Relaxed structures: Fm-3m PbS(111) on Cmc21 K2S3(110)

6 cells of PbS(111) on 2 of K2S3(110), with [1-21] along [001]; the film is strained by +0.9% and −2.8% in the plane and +1.2% along its normal. The learned potential PET-MAD placed the film on the substrate, for up to three pairs of terminations. DFT then relaxed up to 6 Å on each side of the interface, with the rest of the substrate held and the rest of the film rigid, and the same atoms of each slab alone.

The interface (32 K, 42 Pb and 90 S atoms), relaxed in r2SCAN+rVV10:
164
Lattice="0 7.3464 0 -12.2609 0 0 0 0 61.44" pbc="T T F"
S -9.941 0.836 6.946
S -3.811 0.836 6.946
K -6.895 0.17 7.045
K -0.764 0.17 7.045
S -10.984 2.196 8.112
S -4.854 2.196 8.112
K -10.265 5.571 8.795
K -4.135 5.571 8.795
S -7.181 4.868 8.925
S -1.051 4.868 8.925
S -11.631 1.19 9.829
S -5.5 1.19 9.829
K -8.547 2.012 9.948
K -2.416 2.012 9.948
S -7.74 6.028 10.573
S -1.61 6.028 10.573
S -9.099 4.857 11.655
S -2.969 4.857 11.655
K -12.166 3.683 11.883
K -6.035 3.683 11.883
K -10.991 0.01 12.742
K -4.861 0.01 12.742
S -7.895 1.186 12.957
S -1.765 1.186 12.957
S -9.245 2.363 14.029
S -3.114 2.363 14.029
K -8.44 5.715 14.621
K -2.31 5.715 14.621
S -11.478 4.859 14.833
S -5.348 4.859 14.833
S -9.868 1.186 15.635
S -3.738 1.186 15.635
K -6.776 2.042 15.847
K -0.646 2.042 15.847
S -12.102 6.037 16.44
S -5.972 6.037 16.44
S -7.321 4.859 17.512
S -1.191 4.859 17.512
K -10.355 3.683 17.727
K -4.225 3.683 17.727
K -9.174 0.01 18.597
K -3.044 0.01 18.597
S -12.208 1.186 18.812
S -6.078 1.186 18.812
S -7.427 2.363 19.884
S -1.297 2.363 19.884
K -6.623 5.715 20.476
K -0.492 5.715 20.476
S -9.661 4.859 20.688
S -3.531 4.859 20.688
S -8.051 1.186 21.49
S -1.921 1.186 21.49
K -11.089 2.042 21.702
K -4.959 2.042 21.702
S -10.285 6.037 22.295
S -4.154 6.037 22.295
S -11.634 4.859 23.367
S -5.504 4.859 23.367
K -8.538 3.683 23.582
K -2.408 3.683 23.582
K -7.323 0.046 24.46
K -1.188 0.043 24.451
S -10.377 1.166 24.704
S -4.302 1.208 24.721
S -11.71 2.36 25.806
S -5.613 2.409 25.834
S -1.703 4.807 26.301
K -10.988 5.689 26.382
K -4.782 5.762 26.385
S -7.829 4.941 26.51
S -12.256 1.203 27.468
K -9.17 2.055 27.525
K -3.015 2.1 27.517
S -6.088 1.296 27.559
S -2.165 5.965 27.954
S -8.53 6 28.162
S -9.793 4.697 29.184
S -3.416 4.837 29.188
K -6.553 4.056 29.567
K -0.489 3.757 29.93
Pb -10.572 0.055 30.613
Pb -2.531 0.095 30.745
Pb -6.459 0.266 30.75
S -0.398 6.248 31.953
S -10.653 2.422 32.146
S -8.489 6.356 32.11
S -2.421 2.426 32.227
S -6.507 2.465 32.219
S -4.521 6.336 32.219
Pb -8.608 1.335 33.842
Pb -0.37 1.318 33.829
Pb -4.452 1.352 33.924
Pb -10.587 4.866 33.869
Pb -2.438 4.88 33.917
Pb -6.543 4.977 33.98
S -0.372 3.734 35.545
S -8.585 3.77 35.589
S -4.463 3.791 35.603
S -10.597 7.295 35.656
S -6.532 7.338 35.655
S -2.434 7.309 35.67
Pb -10.607 2.432 37.358
Pb -6.52 2.432 37.358
Pb -2.433 2.432 37.358
Pb -8.563 6.105 37.358
Pb -4.476 6.105 37.358
Pb -0.389 6.105 37.358
S -8.563 1.207 39.096
S -4.476 1.207 39.096
S -0.389 1.207 39.096
S -10.607 4.88 39.096
S -6.52 4.88 39.096
S -2.433 4.88 39.096
Pb -8.563 3.656 40.833
Pb -4.476 3.656 40.833
Pb -0.389 3.656 40.833
Pb -10.607 7.329 40.833
Pb -6.52 7.329 40.833
Pb -2.433 7.329 40.833
S -10.607 2.432 42.571
S -6.52 2.432 42.571
S -2.433 2.432 42.571
S -8.563 6.105 42.571
S -4.476 6.105 42.571
S -0.389 6.105 42.571
Pb -8.563 1.207 44.308
Pb -4.476 1.207 44.308
Pb -0.389 1.207 44.308
Pb -10.607 4.88 44.308
Pb -6.52 4.88 44.308
Pb -2.433 4.88 44.308
S -8.563 3.656 46.045
S -4.476 3.656 46.045
S -0.389 3.656 46.045
S -10.607 7.329 46.045
S -6.52 7.329 46.045
S -2.433 7.329 46.045
Pb -10.607 2.432 47.783
Pb -6.52 2.432 47.783
Pb -2.433 2.432 47.783
Pb -8.563 6.105 47.783
Pb -4.476 6.105 47.783
Pb -0.389 6.105 47.783
S -10.609 4.909 49.472
S -6.522 4.909 49.472
S -2.435 4.909 49.472
S -8.562 1.07 49.596
S -4.475 1.07 49.596
S -0.388 1.07 49.596
Pb -8.567 3.543 51.266
Pb -4.48 3.543 51.266
Pb -0.393 3.543 51.266
Pb -10.602 7.262 51.285
Pb -6.515 7.262 51.285
Pb -2.428 7.262 51.285
S -10.611 2.437 52.908
S -6.524 2.437 52.908
S -2.437 2.437 52.908
S -8.562 5.793 53.16
S -4.475 5.793 53.16
S -0.388 5.793 53.16
Pb -10.603 4.54 54.474
Pb -6.516 4.54 54.474
Pb -2.429 4.54 54.474

The strained slab of Fm-3m PbS(111) alone (42 Pb and 42 S atoms), relaxed in r2SCAN+rVV10:
84
Lattice="0 7.3464 0 -12.2609 0 0 0 0 38.4" pbc="T T F"
Pb -10.598 0.296 7.365
Pb -6.512 0.296 7.364
Pb -2.426 0.296 7.365
S -8.555 6.373 8.662
S -4.469 6.374 8.663
S -0.382 6.375 8.663
S -10.601 2.457 8.869
S -6.514 2.457 8.868
S -2.426 2.458 8.868
Pb -8.557 1.353 10.506
Pb -4.47 1.353 10.506
Pb -0.383 1.354 10.508
Pb -10.6 4.96 10.53
Pb -6.513 4.96 10.53
Pb -2.425 4.96 10.53
S -8.556 3.79 12.189
S -4.469 3.79 12.19
S -0.382 3.79 12.19
S -10.6 7.31 12.303
S -6.513 7.31 12.302
S -2.426 7.31 12.303
Pb -10.6 2.437 13.987
Pb -6.513 2.437 13.987
Pb -2.426 2.437 13.987
Pb -8.556 6.11 13.987
Pb -4.47 6.11 13.987
Pb -0.383 6.11 13.987
S -8.556 1.212 15.725
S -4.47 1.212 15.725
S -0.383 1.212 15.725
S -10.6 4.886 15.725
S -6.513 4.886 15.725
S -2.426 4.886 15.725
Pb -8.556 3.661 17.462
Pb -4.47 3.661 17.462
Pb -0.383 3.661 17.462
Pb -10.6 7.334 17.462
Pb -6.513 7.334 17.462
Pb -2.426 7.334 17.462
S -10.6 2.437 19.2
S -6.513 2.437 19.2
S -2.426 2.437 19.2
S -8.556 6.11 19.2
S -4.47 6.11 19.2
S -0.383 6.11 19.2
Pb -8.556 1.212 20.937
Pb -4.47 1.212 20.937
Pb -0.383 1.212 20.937
Pb -10.6 4.886 20.937
Pb -6.513 4.886 20.937
Pb -2.426 4.886 20.937
S -8.556 3.661 22.674
S -4.47 3.661 22.674
S -0.383 3.661 22.674
S -10.6 7.334 22.674
S -6.513 7.334 22.674
S -2.426 7.334 22.674
Pb -10.6 2.437 24.412
Pb -6.513 2.437 24.412
Pb -2.426 2.437 24.412
Pb -8.556 6.11 24.412
Pb -4.47 6.11 24.412
Pb -0.383 6.11 24.412
S -10.602 4.914 26.101
S -6.515 4.914 26.101
S -2.429 4.914 26.101
S -8.556 1.075 26.225
S -4.469 1.075 26.225
S -0.382 1.075 26.225
Pb -8.56 3.548 27.895
Pb -4.473 3.548 27.895
Pb -0.386 3.548 27.895
Pb -10.595 7.267 27.914
Pb -6.508 7.267 27.914
Pb -2.421 7.267 27.914
S -10.604 2.442 29.537
S -6.517 2.442 29.537
S -2.43 2.442 29.537
S -8.556 5.798 29.789
S -4.469 5.798 29.789
S -0.382 5.798 29.789
Pb -10.596 4.545 31.103
Pb -6.509 4.545 31.103
Pb -2.422 4.545 31.103
